Relaxed surfaces of LaAl3 (P63/mmc)

Miller indices refer to the conventional cell with roughly a = 5.7 Å, c = 18.0 Å. A slab's termination, or an adsorbate's site, needn't be the most stable one. Unless it was free, the lattice is the bulk crystal's, which may come from another functional.

A (0001) slab (36 Al and 12 La atoms), relaxed in r2SCAN:
48
Lattice="5.6837 0 0 0 9.8445 0 0 0 33.7429" pbc="T T F"
Al 0 0.011 8.037
La 2.842 8.287 8.497
La 0 3.203 8.56
Al 1.42 5.73 10.129
Al 4.264 5.73 10.129
Al 1.436 0.833 10.18
Al 4.248 0.833 10.18
Al 2.842 3.283 10.157
Al 0 8.176 10.151
Al 0 6.539 12.327
Al 2.842 1.659 12.37
La 0 3.272 12.364
Al 2.842 4.93 12.36
La 2.842 8.211 12.365
Al 0 9.832 12.375
Al 1.406 5.756 14.543
Al 4.278 5.756 14.543
Al 0 8.175 14.536
Al 1.439 0.828 14.554
Al 4.245 0.828 14.554
Al 2.842 3.266 14.565
La 0 3.284 16.163
La 2.842 8.202 16.186
Al 0 0.006 16.871
Al 2.842 4.916 16.872
La 2.842 1.638 17.58
La 0 6.565 17.557
Al 0 1.656 19.178
Al 1.403 4.094 19.189
Al 4.281 4.094 19.189
Al 2.842 6.592 19.207
Al 1.436 9.011 19.2
Al 4.248 9.011 19.2
La 2.842 1.65 21.379
Al 0 3.263 21.373
Al 2.842 4.935 21.368
La 0 6.556 21.378
Al 2.842 8.228 21.416
Al 0 9.837 21.383
Al 0 1.639 23.586
Al 1.406 4.089 23.563
Al 4.278 4.089 23.563
Al 2.842 6.59 23.592
Al 1.422 9.037 23.614
Al 4.262 9.037 23.614
La 2.842 1.719 25.183
La 0 6.48 25.246
Al 2.842 4.911 25.706

A (0001) slab (18 Al and 6 La atoms), relaxed in r2SCAN with the first 12 atoms held:
24
Lattice="5.6837 0 0 -2.8419 4.9222 0 0 0 33.0461" pbc="T T F"
Al 0 0 12.346
Al 2.842 1.641 12.346
La 0 3.281 12.346
Al 1.435 0.828 14.546
Al 4.249 0.828 14.546
Al 2.842 3.265 14.546
La 0 3.281 16.175
Al 0 0 16.871
La 2.842 1.641 17.568
Al 0 1.657 19.197
Al -1.407 4.094 19.197
Al 1.407 4.094 19.197
Al 0 0 8.02
La 0 3.281 8.391
Al 1.44 0.831 10.138
Al 4.244 0.831 10.138
Al 2.842 3.26 10.138
Al 0 0 21.369
La 2.842 1.641 21.388
Al 0 3.281 21.391
Al 0 1.638 23.588
Al -1.423 4.103 23.588
Al 1.423 4.103 23.588
La 2.842 1.641 25.093

A (10-10) slab (54 Al and 18 La atoms), relaxed in r2SCAN:
72
Lattice="5.6837 0 0 0 18.1029 0 0 0 28.7981" pbc="T T F"
La 0 9.716 7.717
La 0 17.439 7.717
Al 2.842 11.475 7.8
Al 2.842 15.679 7.8
Al 0 4.526 7.896
La 0 13.577 7.97
Al 1.354 2.304 8.701
Al 4.33 2.304 8.701
Al 1.354 6.748 8.701
Al 4.33 6.748 8.701
Al 2.842 4.526 9.033
Al 2.842 9.069 9.387
Al 2.842 18.086 9.387
Al 2.842 13.577 9.528
Al 1.384 11.329 10.211
Al 4.3 11.329 10.211
Al 1.384 15.826 10.211
Al 4.3 15.826 10.211
La 0 0.692 11.112
Al 2.842 2.379 11.11
Al 2.842 6.672 11.11
La 0 8.359 11.112
Al 0 13.577 11.08
La 0 4.526 11.189
Al 0 11.385 12.711
Al 0 15.77 12.711
Al 2.842 4.526 12.827
La 2.842 9.751 12.765
La 2.842 13.577 12.765
La 2.842 17.403 12.765
Al 1.437 2.321 13.577
Al 4.247 2.321 13.577
Al 1.437 6.731 13.577
Al 4.247 6.731 13.577
Al 0 0 14.399
Al 0 4.526 14.399
Al 0 9.051 14.399
Al 0 13.577 14.399
Al 1.437 11.372 15.221
Al 4.247 11.372 15.221
Al 1.437 15.782 15.221
Al 4.247 15.782 15.221
La 2.842 0.7 16.033
La 2.842 4.526 16.033
La 2.842 8.352 16.033
Al 2.842 13.577 15.971
Al 0 2.333 16.087
Al 0 6.718 16.087
La 0 13.577 17.609
Al 0 4.526 17.718
La 0 9.744 17.686
Al 2.842 11.431 17.688
Al 2.842 15.724 17.688
La 0 17.411 17.686
Al 1.384 2.277 18.587
Al 4.3 2.277 18.587
Al 1.384 6.774 18.587
Al 4.3 6.774 18.587
Al 2.842 4.526 19.27
Al 2.842 0.017 19.411
Al 2.842 9.034 19.411
Al 2.842 13.577 19.765
Al 1.354 11.355 20.097
Al 4.33 11.355 20.097
Al 1.354 15.799 20.097
Al 4.33 15.799 20.097
La 0 4.526 20.828
Al 0 13.577 20.902
Al 2.842 2.424 20.998
Al 2.842 6.628 20.998
La 0 0.664 21.082
La 0 8.387 21.082

A (10-12) slab (54 Al and 18 La atoms), relaxed in r2SCAN:
72
Lattice="5.6837 0 0 0 20.6065 0 0 0 28.6126" pbc="T T F"
Al 0 3.925 7.863
Al 0 1.3 8.322
Al 1.472 6.057 8.255
Al 4.212 6.057 8.255
La 0 18.552 8.26
La 2.842 9.248 8.702
La 2.842 3.132 9.331
Al 0 13.479 9.326
Al 0 10.805 9.56
Al 1.446 15.781 9.619
Al 4.238 15.781 9.619
Al 0 7.892 9.817
Al 2.842 18.186 9.899
Al 1.44 0.062 10.27
Al 4.244 0.062 10.27
Al 0 5.069 10.399
La 2.842 12.825 10.712
Al 0 2.331 10.796
La 2.842 6.599 11.126
Al 1.451 9.607 11.657
Al 4.233 9.607 11.657
La 0 18.121 11.718
Al 0 14.703 11.769
Al 2.842 1.577 12.105
Al 0 11.963 12.054
Al 1.411 3.926 12.502
Al 4.273 3.926 12.502
La 2.842 16.097 12.627
Al 2.842 19.514 12.561
La 0 7.018 13.188
Al 2.842 11.161 13.479
La 0 0.813 13.715
Al 2.842 8.479 13.933
Al 1.421 13.451 13.911
Al 4.263 13.451 13.911
Al 2.842 5.6 14.306
Al 0 15.903 14.306
Al 2.842 2.721 14.68
Al 1.421 18.356 14.702
Al 4.263 18.356 14.702
La 0 10.387 14.898
Al 2.842 0.04 15.134
La 0 4.183 15.424
La 2.842 15.71 15.986
Al 1.411 7.274 16.111
Al 4.273 7.274 16.111
Al 2.842 12.293 16.052
Al 2.842 9.623 16.508
Al 0 19.844 16.559
Al 0 17.104 16.844
La 0 13.686 16.895
Al 1.451 1.593 16.956
Al 4.233 1.593 16.956
La 2.842 4.602 17.486
Al 0 8.87 17.816
La 2.842 18.981 17.901
Al 0 6.131 18.214
Al 1.44 11.139 18.342
Al 4.244 11.139 18.342
Al 2.842 13.621 18.714
Al 0 3.308 18.796
Al 1.446 16.026 18.993
Al 4.238 16.026 18.993
Al 0 0.396 19.052
La 2.842 8.068 19.281
Al 0 18.328 19.287
La 2.842 1.952 19.911
Al 0 9.9 20.291
Al 1.472 5.143 20.358
Al 4.212 5.143 20.358
La 0 13.255 20.353
Al 0 7.275 20.75

A (10-11) slab (54 Al and 18 La atoms), relaxed in r2SCAN with the first 24 atoms held:
72
Lattice="5.6837 0 0 2.8419 18.7602 0 0 0 29.3199" pbc="T T F"
Al 2.842 2.215 12.57
Al 4.277 18.639 12.776
Al 7.091 18.639 12.776
Al 2.842 16.177 12.966
Al 4.277 13.715 13.155
Al 7.091 13.715 13.155
Al 5.684 11.38 13.361
Al 1.435 4.124 13.931
Al 4.249 4.124 13.931
La 2.842 7.254 13.94
Al 5.684 1.784 14.153
Al 5.684 8.831 14.352
La 5.684 16.419 14.732
La 2.842 10.949 14.945
Al 2.842 17.987 15.175
Al 5.684 6.151 15.34
Al 5.684 13.076 15.506
La 2.842 1.354 15.736
La 2.842 14.644 15.949
Al 5.684 3.472 16.329
Al 5.684 10.519 16.528
La 2.842 5.048 16.741
Al 1.435 8.178 16.75
Al 4.249 8.178 16.75
Al 5.686 3.458 7.876
Al 1.395 1.103 8.068
Al 4.289 1.103 8.068
Al 5.684 17.417 8.3
Al 4.302 14.93 8.527
Al 7.066 14.929 8.526
Al 2.843 12.675 8.701
Al 2.843 3.155 9.039
La 5.686 8.531 9.04
Al 1.361 5.409 9.212
Al 4.327 5.406 9.214
Al 2.843 10.195 9.606
La 2.842 17.631 9.833
La 5.684 12.341 10.253
Al 2.843 0.523 10.423
Al 2.843 7.475 10.461
Al 2.842 14.41 10.811
La 5.684 2.626 11.071
La 5.684 15.977 11.321
Al 2.842 4.729 11.526
Al 2.841 11.825 11.783
La 5.685 6.364 11.944
Al 4.306 9.459 11.901
Al 7.063 9.46 11.9
Al 5.685 0.939 17.331
Al 4.246 17.337 17.572
Al 7.121 17.338 17.574
Al 5.684 14.908 17.78
Al 4.248 12.437 17.95
Al 7.119 12.438 17.952
Al 2.842 10.089 18.116
La 5.683 5.921 18.642
Al 1.388 2.872 18.785
Al 4.295 2.872 18.784
Al 2.841 0.501 18.91
Al 2.84 7.521 19.045
La 2.842 15.097 19.489
La 5.684 9.616 19.612
Al 5.684 16.736 19.997
Al 2.84 4.903 20.182
Al 2.84 11.785 20.332
La 5.682 0.134 20.361
La 5.681 13.389 20.652
Al 2.843 2.136 21.076
Al 2.841 9.247 21.218
Al 1.377 7.045 21.344
Al 4.303 7.042 21.344
La 5.684 3.841 21.594

A (11-24) slab (90 Al and 30 La atoms), relaxed in r2SCAN:
120
Lattice="9.8445 0 0 0 21.376 0 0 0 27.7406" pbc="T T F"
Al 3.323 4.133 8.143
Al 6.522 14.821 8.143
La 8.125 5.576 8.605
La 1.72 16.264 8.605
Al 9.759 0.815 9.009
Al 0.856 3.362 8.972
Al 0.085 11.503 9.009
Al 8.989 14.05 8.972
Al 6.613 0.704 9.086
Al 5.656 3.3 9.07
Al 4.837 6.127 9.064
Al 8.999 8.904 9.12
Al 3.232 11.392 9.086
Al 4.188 13.988 9.07
Al 5.007 16.815 9.064
Al 0.845 19.592 9.12
La 3.288 0.88 9.17
Al 4.133 8.898 9.167
La 6.557 11.568 9.17
Al 5.712 19.586 9.167
La 1.665 6.74 9.332
La 8.179 17.428 9.332
Al 6.571 8.124 10.127
Al 3.274 18.812 10.127
Al 8.161 2.68 10.217
Al 1.683 13.368 10.217
La 3.209 4.053 11.286
La 6.635 14.741 11.286
Al 0.813 1.885 11.42
Al 5.73 1.913 11.435
Al 9.8 4.65 11.354
Al 8.992 7.361 11.402
Al 4.115 12.601 11.435
Al 9.032 12.573 11.42
Al 0.045 15.338 11.354
Al 0.853 18.049 11.402
Al 4.039 7.362 11.483
Al 8.148 9.949 11.492
Al 4.936 9.983 11.46
Al 5.806 18.05 11.483
Al 1.697 20.637 11.492
Al 4.909 20.671 11.46
La 1.599 10.014 11.554
La 8.245 20.702 11.554
La 6.534 5.224 11.766
La 3.31 15.912 11.766
Al 1.606 6.651 12.635
Al 8.238 17.339 12.635
Al 3.274 1.127 12.672
Al 6.57 11.815 12.672
La 8.2 2.544 13.532
La 1.645 13.232 13.532
Al 5.752 0.375 13.847
Al 4.092 11.063 13.847
Al 0.858 0.418 13.861
Al 4.922 3.132 13.87
Al 8.986 5.846 13.879
Al 4.092 5.888 13.894
Al 3.239 8.476 13.87
La 6.486 8.476 13.87
Al 9.75 8.476 13.87
Al 8.986 11.106 13.861
Al 4.922 13.82 13.87
Al 0.858 16.534 13.879
Al 5.752 16.576 13.894
Al 0.094 19.164 13.87
La 3.358 19.164 13.87
Al 6.605 19.164 13.87
La 1.645 3.72 14.209
La 8.2 14.408 14.209
Al 6.57 5.137 15.069
Al 1.606 10.3 15.106
Al 3.274 15.825 15.069
Al 8.238 20.988 15.106
La 3.31 1.039 15.975
La 6.534 11.727 15.975
La 1.599 6.938 16.186
Al 8.148 7.002 16.248
La 8.245 17.626 16.186
Al 1.697 17.69 16.248
Al 4.115 4.351 16.306
Al 9.032 4.378 16.32
Al 4.936 6.969 16.281
Al 4.039 9.589 16.258
Al 8.992 9.591 16.339
Al 5.73 15.039 16.306
Al 0.813 15.066 16.32
Al 4.909 17.657 16.281
Al 0.853 20.279 16.339
Al 5.806 20.277 16.258
Al 0.045 1.614 16.386
Al 9.8 12.302 16.386
La 6.635 2.21 16.455
La 3.209 12.898 16.455
Al 1.683 3.583 17.523
Al 8.161 14.271 17.523
Al 6.571 8.828 17.613
Al 3.274 19.516 17.613
La 1.665 10.212 18.408
La 8.179 20.9 18.408
La 6.557 5.384 18.571
Al 8.999 8.048 18.621
Al 4.133 8.053 18.574
La 3.288 16.072 18.571
Al 0.845 18.736 18.621
Al 5.712 18.741 18.574
Al 5.007 0.136 18.677
Al 4.188 2.964 18.671
Al 0.085 5.449 18.732
Al 3.232 5.559 18.654
Al 4.837 10.824 18.677
Al 5.656 13.652 18.671
Al 9.759 16.137 18.732
Al 6.613 16.247 18.654
Al 8.989 2.901 18.768
Al 0.856 13.589 18.768
La 1.72 0.687 19.135
La 8.125 11.375 19.135
Al 6.522 2.131 19.598
Al 3.323 12.819 19.598

A (20-21) slab (90 Al and 30 La atoms), relaxed in r2SCAN with the first 48 atoms held:
120
Lattice="5.6837 0 0 2.8419 36.5389 0 0 0 29.1621" pbc="T T F"
La 5.684 17.744 12.291
Al 2.842 30.728 12.4
Al 1.435 1.09 12.502
Al 4.249 1.09 12.502
Al 2.842 19.356 12.526
La 2.842 8.554 12.697
La 5.684 21.538 12.807
Al 5.684 10.171 12.901
Al 4.277 28.437 12.925
Al 7.091 28.437 12.925
Al 2.842 35.213 13.01
Al 1.435 5.45 13.095
Al 4.249 5.45 13.095
Al 2.842 23.716 13.119
La 2.842 12.348 13.213
La 5.684 25.332 13.323
Al 5.684 14.53 13.494
Al 4.277 32.796 13.517
Al 7.091 32.796 13.517
Al 5.684 3.158 13.62
La 2.842 16.142 13.729
Al 5.684 30.507 14.026
Al 5.684 7.643 14.229
Al 2.842 21.317 14.433
La 5.684 35.682 14.73
Al 5.684 12.127 14.839
Al 4.249 19.028 14.941
Al 7.119 19.028 14.941
Al 5.684 0.755 14.965
La 2.842 26.492 15.136
La 2.842 2.937 15.245
Al 5.684 28.109 15.34
Al 1.435 9.836 15.363
Al 4.249 9.836 15.363
Al 5.684 16.612 15.449
Al 4.249 23.388 15.534
Al 7.119 23.388 15.534
Al 5.684 5.115 15.558
La 2.842 30.286 15.652
La 2.842 6.731 15.761
Al 5.684 32.468 15.932
Al 1.435 14.195 15.956
Al 4.249 14.195 15.956
Al 5.684 21.096 16.058
La 2.842 34.08 16.168
Al 2.842 11.906 16.465
Al 5.684 25.581 16.668
Al 5.684 2.716 16.871
La 5.682 9.122 7.727
Al 2.842 10.869 8.021
Al 1.382 5.978 8.388
Al 4.301 5.98 8.388
La 5.685 12.96 8.467
Al 2.842 15.057 8.591
Al 2.84 3.808 8.793
La 5.684 16.822 8.757
Al 2.84 8.249 9.267
Al 5.685 21.983 9.574
Al 2.839 1.413 10.037
Al 2.844 12.745 10.005
La 2.84 36.308 9.96
Al 4.326 19.66 10.117
Al 7.04 19.659 10.12
La 5.682 27.143 10.192
La 5.683 3.65 10.442
Al 1.385 10.442 10.392
Al 4.298 10.44 10.392
Al 2.839 17.25 10.484
Al 2.843 28.864 10.5
Al 2.842 5.803 10.735
Al 4.32 24.07 10.718
Al 7.049 24.069 10.717
Al 2.841 21.814 10.778
La 5.684 7.441 10.93
La 5.684 30.93 10.929
Al 1.387 14.893 11.006
Al 4.297 14.893 11.008
Al 2.839 33.093 11.036
La 5.682 34.797 11.304
Al 5.685 12.558 11.567
Al 2.841 26.291 11.738
Al 2.841 3.38 12.01
La 2.841 17.025 17.052
Al 5.684 18.655 17.354
Al 1.382 0.372 17.452
Al 4.303 0.371 17.454
La 5.681 7.896 17.595
La 2.844 20.778 17.637
Al 4.205 27.764 17.739
Al 7.163 27.767 17.741
Al 5.682 30.012 17.691
Al 2.84 9.542 17.818
La 5.684 11.696 18.004
Al 5.682 23.004 17.953
Al 5.685 34.561 17.975
Al 1.383 4.82 18.057
Al 4.299 4.818 18.056
La 2.841 24.72 18.263
Al 4.202 32.165 18.345
Al 7.167 32.166 18.343
Al 2.841 2.501 18.442
Al 2.84 13.864 18.372
La 5.682 15.585 18.747
Al 2.845 29.847 18.888
Al 2.841 6.946 19.193
Al 5.687 20.66 19.203
Al 1.458 18.444 19.685
Al 4.225 18.446 19.684
La 2.841 34.973 19.719
Al 2.842 0.193 19.86
La 5.682 2.29 19.973
Al 2.842 11.436 20.095
Al 1.356 9.175 20.193
Al 4.323 9.174 20.194
Al 2.84 15.997 20.234
Al 2.842 4.349 20.429
La 5.685 6.083 20.757
Al 1.39 13.594 20.782
Al 4.288 13.599 20.785
Al 5.676 11.281 21.273
